Relaxed structures from a DFT study of NH adsorbed on Co/Si-terminated CoSi(100)

They can include metastable forms and reference structures, such as a clean host or a free molecule. Learned potentials proposed many of the starting structures, and made any amorphous part.

A slab (Co48HNSi48), relaxed in rev-vdW-DF2 with the first 48 atoms held:
98
Lattice="12.4992 0 0 -3.1248 9.3744 0 0 0 22.5" pbc="T T F"
Co 0 2.219 6
Co 6.25 2.219 6
Co 3.125 5.344 6
Co 9.374 5.344 6
Co 0 8.469 6
Co 6.25 8.469 6
Si 0.983 0 6.055
Si 7.232 0 6.055
Si 4.107 3.125 6.055
Si 10.357 3.125 6.055
Si 0.983 6.25 6.055
Si 7.232 6.25 6.055
Si 4.687 0.58 6.874
Si 10.937 0.58 6.874
Co 2.468 1.562 6.929
Co 8.718 1.562 6.929
Si 1.562 3.704 6.874
Si 7.812 3.704 6.874
Co -0.657 4.687 6.929
Co 5.593 4.687 6.929
Si -1.562 6.829 6.874
Si 4.687 6.829 6.874
Co 2.468 7.812 6.929
Co 8.718 7.812 6.929
Co 4.687 2.468 8.21
Co 10.937 2.468 8.21
Co 1.562 5.593 8.21
Co 7.812 5.593 8.21
Co -1.562 8.718 8.21
Co 4.687 8.718 8.21
Si 0.58 1.562 8.264
Si 6.829 1.562 8.264
Si 3.704 4.687 8.264
Si 9.954 4.687 8.264
Si 0.58 7.812 8.264
Si 6.829 7.812 8.264
Co 5.344 0 9.139
Co 11.594 0 9.139
Si 3.125 0.983 9.084
Si 9.374 0.983 9.084
Co 2.219 3.125 9.139
Co 8.469 3.125 9.139
Si 0 4.107 9.084
Si 6.25 4.107 9.084
Co -0.906 6.25 9.139
Co 5.344 6.25 9.139
Si 3.125 7.232 9.084
Si 9.374 7.232 9.084
Co 0.013 2.221 10.418
Co 3.144 5.339 10.429
Co 9.383 5.34 10.424
Co 0.003 8.46 10.416
Co 6.261 8.467 10.422
Si 0.982 0.001 10.487
Co 6.274 2.224 10.465
Si 4.112 3.136 10.486
Si 10.36 3.123 10.486
Si 0.986 6.245 10.486
Si 7.236 6.251 10.485
Si 4.115 9.365 10.477
Si 4.675 0.549 11.297
Si 10.945 0.573 11.297
Co 2.47 1.533 11.303
Co 8.732 1.539 11.32
Si 1.576 3.695 11.303
Si 7.833 3.703 11.343
Co -0.635 4.662 11.302
Co 5.62 4.672 11.339
Si -1.561 6.821 11.297
Si 4.685 6.835 11.301
Co 2.487 7.784 11.287
Co 8.731 7.791 11.302
Co 4.689 2.457 12.559
Co 11.003 2.485 12.592
Co 1.609 5.619 12.605
Co 7.89 5.658 12.615
Co -1.521 8.74 12.6
Co 4.732 8.764 12.625
Si 6.836 1.475 12.788
Si 0.625 1.554 12.847
Si 10.008 4.679 12.81
Si 0.593 7.789 12.809
Si 6.864 7.831 12.839
Si 3.738 4.691 12.857
Co 2.223 3.083 13.406
Co 8.593 3.086 13.446
Co -0.91 6.197 13.401
Co 5.293 6.304 13.445
Co 2.163 9.287 13.405
Co 8.483 9.332 13.397
Si 3.2 0.947 13.494
Si 9.508 0.943 13.49
Si 0.107 4.072 13.465
Si 6.332 4.367 13.535
Si 3.185 7.216 13.474
Si 9.481 7.211 13.476
N 6.754 2.757 14.155
H 6.556 2.432 15.107

A slab (Co48HNSi48), relaxed in rev-vdW-DF2 with the first 48 atoms held:
98
Lattice="12.4992 0 0 -3.1248 9.3744 0 0 0 22.5" pbc="T T F"
Co 0 2.219 6
Co 6.25 2.219 6
Co 3.125 5.344 6
Co 9.374 5.344 6
Co 0 8.469 6
Co 6.25 8.469 6
Si 0.983 0 6.055
Si 7.232 0 6.055
Si 4.107 3.125 6.055
Si 10.357 3.125 6.055
Si 0.983 6.25 6.055
Si 7.232 6.25 6.055
Si 4.687 0.58 6.874
Si 10.937 0.58 6.874
Co 2.468 1.562 6.929
Co 8.718 1.562 6.929
Si 1.562 3.704 6.874
Si 7.812 3.704 6.874
Co -0.657 4.687 6.929
Co 5.593 4.687 6.929
Si -1.562 6.829 6.874
Si 4.687 6.829 6.874
Co 2.468 7.812 6.929
Co 8.718 7.812 6.929
Co 4.687 2.468 8.21
Co 10.937 2.468 8.21
Co 1.562 5.593 8.21
Co 7.812 5.593 8.21
Co -1.562 8.718 8.21
Co 4.687 8.718 8.21
Si 0.58 1.562 8.264
Si 6.829 1.562 8.264
Si 3.704 4.687 8.264
Si 9.954 4.687 8.264
Si 0.58 7.812 8.264
Si 6.829 7.812 8.264
Co 5.344 0 9.139
Co 11.594 0 9.139
Si 3.125 0.983 9.084
Si 9.374 0.983 9.084
Co 2.219 3.125 9.139
Co 8.469 3.125 9.139
Si 0 4.107 9.084
Si 6.25 4.107 9.084
Co -0.906 6.25 9.139
Co 5.344 6.25 9.139
Si 3.125 7.232 9.084
Si 9.374 7.232 9.084
Co 0.011 2.216 10.422
Co 6.267 2.232 10.402
Co 3.132 5.331 10.424
Co 9.384 5.344 10.42
Co 0.012 8.468 10.424
Co 6.272 8.489 10.418
Si 0.987 0.004 10.493
Si 7.233 0.027 10.497
Si 4.117 3.112 10.519
Si 10.345 3.117 10.505
Si 0.982 6.242 10.492
Si 7.233 6.257 10.476
Si 4.71 0.58 11.297
Si 10.954 0.585 11.294
Co 2.502 1.535 11.312
Si 1.572 3.688 11.302
Si 7.794 3.701 11.325
Co -0.64 4.654 11.309
Co 5.6 4.67 11.312
Si -1.554 6.824 11.297
Si 4.681 6.816 11.283
Co 2.474 7.783 11.301
Co 8.731 7.795 11.301
Co 8.693 1.566 11.405
Co 10.972 2.485 12.62
Co 1.611 5.601 12.613
Co 7.855 5.654 12.585
Co -1.52 8.742 12.609
Co 4.73 8.696 12.562
Co 4.813 2.469 12.666
Si 0.609 1.551 12.835
Si 9.982 4.708 12.785
Si 0.602 7.782 12.834
Si 6.859 7.813 12.838
Si 3.748 4.662 12.852
Si 6.932 1.488 13.115
Co 2.228 3.066 13.402
Co -0.914 6.192 13.407
Co 5.322 6.233 13.402
Co 2.203 9.298 13.383
Co 8.472 9.332 13.413
Si 3.236 0.945 13.468
Si 9.519 0.907 13.528
Co 8.429 3.282 13.508
Si 0.102 4.059 13.467
Si 6.31 4.16 13.497
Si 3.207 7.191 13.459
Si 9.468 7.204 13.463
N 8.185 1.613 14.503
H 8.011 1.627 15.513

A slab (Co48HNSi48), relaxed in rev-vdW-DF2 with the first 48 atoms held:
98
Lattice="12.4992 0 0 -3.1248 9.3744 0 0 0 22.5" pbc="T T F"
Co 0 2.219 6
Co 6.25 2.219 6
Co 3.125 5.344 6
Co 9.374 5.344 6
Co 0 8.469 6
Co 6.25 8.469 6
Si 0.983 0 6.055
Si 7.232 0 6.055
Si 4.107 3.125 6.055
Si 10.357 3.125 6.055
Si 0.983 6.25 6.055
Si 7.232 6.25 6.055
Si 4.687 0.58 6.874
Si 10.937 0.58 6.874
Co 2.468 1.562 6.929
Co 8.718 1.562 6.929
Si 1.562 3.704 6.874
Si 7.812 3.704 6.874
Co -0.657 4.687 6.929
Co 5.593 4.687 6.929
Si -1.562 6.829 6.874
Si 4.687 6.829 6.874
Co 2.468 7.812 6.929
Co 8.718 7.812 6.929
Co 4.687 2.468 8.21
Co 10.937 2.468 8.21
Co 1.562 5.593 8.21
Co 7.812 5.593 8.21
Co -1.562 8.718 8.21
Co 4.687 8.718 8.21
Si 0.58 1.562 8.264
Si 6.829 1.562 8.264
Si 3.704 4.687 8.264
Si 9.954 4.687 8.264
Si 0.58 7.812 8.264
Si 6.829 7.812 8.264
Co 5.344 0 9.139
Co 11.594 0 9.139
Si 3.125 0.983 9.084
Si 9.374 0.983 9.084
Co 2.219 3.125 9.139
Co 8.469 3.125 9.139
Si 0 4.107 9.084
Si 6.25 4.107 9.084
Co -0.906 6.25 9.139
Co 5.344 6.25 9.139
Si 3.125 7.232 9.084
Si 9.374 7.232 9.084
Co 0.014 2.21 10.418
Co 6.255 2.219 10.421
Co 3.146 5.345 10.426
Co 9.392 5.35 10.43
Co -0.019 8.46 10.446
Co 6.263 8.459 10.427
Si 7.229 -0.001 10.489
Si 4.109 3.128 10.494
Si 10.357 3.127 10.466
Si 0.986 6.252 10.49
Si 7.236 6.251 10.496
Si -2.153 9.355 10.53
Si 4.684 0.573 11.299
Si 10.918 0.577 11.281
Co 2.48 1.524 11.324
Co 8.719 1.544 11.292
Si 1.584 3.707 11.285
Si 7.812 3.697 11.304
Co -0.627 4.651 11.281
Co 5.618 4.67 11.312
Si -1.551 6.844 11.307
Si 4.697 6.826 11.304
Co 2.482 7.79 11.305
Co 8.735 7.79 11.381
Co 4.731 2.493 12.61
Co 10.973 2.493 12.577
Co 1.634 5.619 12.601
Co 7.852 5.607 12.626
Co 4.739 8.755 12.61
Si 6.854 1.555 12.843
Si 0.602 1.659 12.764
Si 10.016 4.596 12.809
Si 3.758 4.684 12.846
Si 0.619 7.798 12.832
Si 6.856 7.835 12.821
Co -1.591 8.749 12.785
Co 2.23 3.091 13.399
Co 8.443 3.081 13.421
Co -0.851 6.155 13.351
Co 5.346 6.22 13.41
Co 2.205 9.331 13.399
Co 11.569 0.143 13.452
Si 3.228 0.961 13.494
Si 9.432 0.987 13.479
Si 0.123 4.073 13.465
Si 6.327 4.078 13.483
Si 9.502 6.885 13.477
Si 3.23 7.212 13.475
N 9.61 8.372 14.363
H -2.485 8.52 15.291

A slab (Co48HNSi48), relaxed in rev-vdW-DF2 with the first 48 atoms held:
98
Lattice="12.4992 0 0 -3.1248 9.3744 0 0 0 22.5" pbc="T T F"
Co 0 2.219 6
Co 6.25 2.219 6
Co 3.125 5.344 6
Co 9.374 5.344 6
Co 0 8.469 6
Co 6.25 8.469 6
Si 0.983 0 6.055
Si 7.232 0 6.055
Si 4.107 3.125 6.055
Si 10.357 3.125 6.055
Si 0.983 6.25 6.055
Si 7.232 6.25 6.055
Si 4.687 0.58 6.874
Si 10.937 0.58 6.874
Co 2.468 1.562 6.929
Co 8.718 1.562 6.929
Si 1.562 3.704 6.874
Si 7.812 3.704 6.874
Co -0.657 4.687 6.929
Co 5.593 4.687 6.929
Si -1.562 6.829 6.874
Si 4.687 6.829 6.874
Co 2.468 7.812 6.929
Co 8.718 7.812 6.929
Co 4.687 2.468 8.21
Co 10.937 2.468 8.21
Co 1.562 5.593 8.21
Co 7.812 5.593 8.21
Co -1.562 8.718 8.21
Co 4.687 8.718 8.21
Si 0.58 1.562 8.264
Si 6.829 1.562 8.264
Si 3.704 4.687 8.264
Si 9.954 4.687 8.264
Si 0.58 7.812 8.264
Si 6.829 7.812 8.264
Co 5.344 0 9.139
Co 11.594 0 9.139
Si 3.125 0.983 9.084
Si 9.374 0.983 9.084
Co 2.219 3.125 9.139
Co 8.469 3.125 9.139
Si 0 4.107 9.084
Si 6.25 4.107 9.084
Co -0.906 6.25 9.139
Co 5.344 6.25 9.139
Si 3.125 7.232 9.084
Si 9.374 7.232 9.084
Co 0.009 2.215 10.424
Co 6.269 2.214 10.429
Co 3.128 5.336 10.416
Co 9.386 5.342 10.422
Co 0.013 8.471 10.418
Si 7.237 0.011 10.486
Si 4.11 3.12 10.486
Si 10.361 3.127 10.485
Si 7.24 6.24 10.477
Si 0.982 6.251 10.487
Co 6.273 8.473 10.464
Si -2.139 9.373 10.486
Si 4.701 0.57 11.303
Si 10.958 0.578 11.342
Co 2.49 1.538 11.302
Co 8.745 1.547 11.339
Si 1.564 3.696 11.297
Si 7.81 3.71 11.301
Co -0.643 4.666 11.302
Co 5.612 4.659 11.287
Si -1.554 6.822 11.297
Si 4.676 6.799 11.297
Co 2.471 7.782 11.303
Co 8.732 7.789 11.32
Co 4.734 2.494 12.605
Co 11.016 2.534 12.614
Co 1.604 5.615 12.6
Co 7.857 5.639 12.625
Co -1.496 8.735 12.592
Co 4.689 8.706 12.559
Si 0.634 1.554 12.81
Si 3.718 4.664 12.808
Si 9.989 4.706 12.839
Si 6.836 7.724 12.786
Si 0.625 7.804 12.847
Si 6.863 1.566 12.857
Co 2.215 3.072 13.401
Co 8.418 3.179 13.445
Co -0.891 6.207 13.396
Co 5.288 6.162 13.404
Co 2.224 9.333 13.406
Co 8.592 9.335 13.445
Si 3.232 0.947 13.465
Si 9.458 1.242 13.535
Si 0.107 4.086 13.476
Si 6.31 4.091 13.473
Si 3.199 7.196 13.494
Si 9.508 7.193 13.49
N 6.753 9.005 14.153
H 6.553 8.679 15.105

A slab (Co48HNSi48), relaxed in rev-vdW-DF2 with the first 48 atoms held:
98
Lattice="12.4992 0 0 -3.1248 9.3744 0 0 0 22.5" pbc="T T F"
Co 0 2.219 6
Co 6.25 2.219 6
Co 3.125 5.344 6
Co 9.374 5.344 6
Co 0 8.469 6
Co 6.25 8.469 6
Si 0.983 0 6.055
Si 7.232 0 6.055
Si 4.107 3.125 6.055
Si 10.357 3.125 6.055
Si 0.983 6.25 6.055
Si 7.232 6.25 6.055
Si 4.687 0.58 6.874
Si 10.937 0.58 6.874
Co 2.468 1.562 6.929
Co 8.718 1.562 6.929
Si 1.562 3.704 6.874
Si 7.812 3.704 6.874
Co -0.657 4.687 6.929
Co 5.593 4.687 6.929
Si -1.562 6.829 6.874
Si 4.687 6.829 6.874
Co 2.468 7.812 6.929
Co 8.718 7.812 6.929
Co 4.687 2.468 8.21
Co 10.937 2.468 8.21
Co 1.562 5.593 8.21
Co 7.812 5.593 8.21
Co -1.562 8.718 8.21
Co 4.687 8.718 8.21
Si 0.58 1.562 8.264
Si 6.829 1.562 8.264
Si 3.704 4.687 8.264
Si 9.954 4.687 8.264
Si 0.58 7.812 8.264
Si 6.829 7.812 8.264
Co 5.344 0 9.139
Co 11.594 0 9.139
Si 3.125 0.983 9.084
Si 9.374 0.983 9.084
Co 2.219 3.125 9.139
Co 8.469 3.125 9.139
Si 0 4.107 9.084
Si 6.25 4.107 9.084
Co -0.906 6.25 9.139
Co 5.344 6.25 9.139
Si 3.125 7.232 9.084
Si 9.374 7.232 9.084
Co -0.002 2.212 10.435
Co 6.264 2.217 10.431
Co 3.133 5.347 10.423
Co 9.385 5.334 10.425
Co 0.018 8.461 10.421
Co 6.259 8.477 10.419
Si 7.235 0.009 10.506
Si 4.108 3.134 10.482
Si 10.351 3.1 10.534
Si 0.981 6.25 10.496
Si 7.231 6.26 10.487
Si -2.14 9.37 10.483
Si 4.686 0.571 11.303
Si 10.937 0.559 11.319
Co 2.494 1.538 11.289
Co 8.744 1.552 11.349
Si 1.567 3.699 11.3
Si 7.8 3.727 11.279
Co -0.646 4.632 11.336
Co 5.597 4.685 11.295
Si -1.551 6.807 11.298
Si 4.689 6.837 11.301
Co 2.494 7.796 11.312
Co 8.739 7.787 11.299
Co 4.702 2.511 12.599
Co 1.603 5.616 12.608
Co 7.853 5.646 12.61
Co -1.499 8.73 12.587
Co 10.968 2.405 12.742
Co 4.737 8.758 12.65
Si 0.677 1.542 12.786
Si 6.788 1.608 12.824
Si 3.733 4.694 12.845
Si 9.977 4.682 12.838
Si 0.617 7.798 12.847
Si 6.877 7.819 12.825
Co 2.217 3.081 13.407
Co 8.373 3.174 13.383
Co -0.902 6.189 13.398
Co 5.321 6.237 13.41
Co 2.199 9.337 13.411
Co 8.582 9.301 13.425
Si 3.216 0.955 13.478
Si 0.105 4.06 13.497
Si 6.292 4.13 13.468
Si 3.205 7.208 13.477
Si 9.487 7.187 13.475
Si 9.096 1.038 13.599
N 10.645 1.1 14.398
H 10.847 1.546 15.295
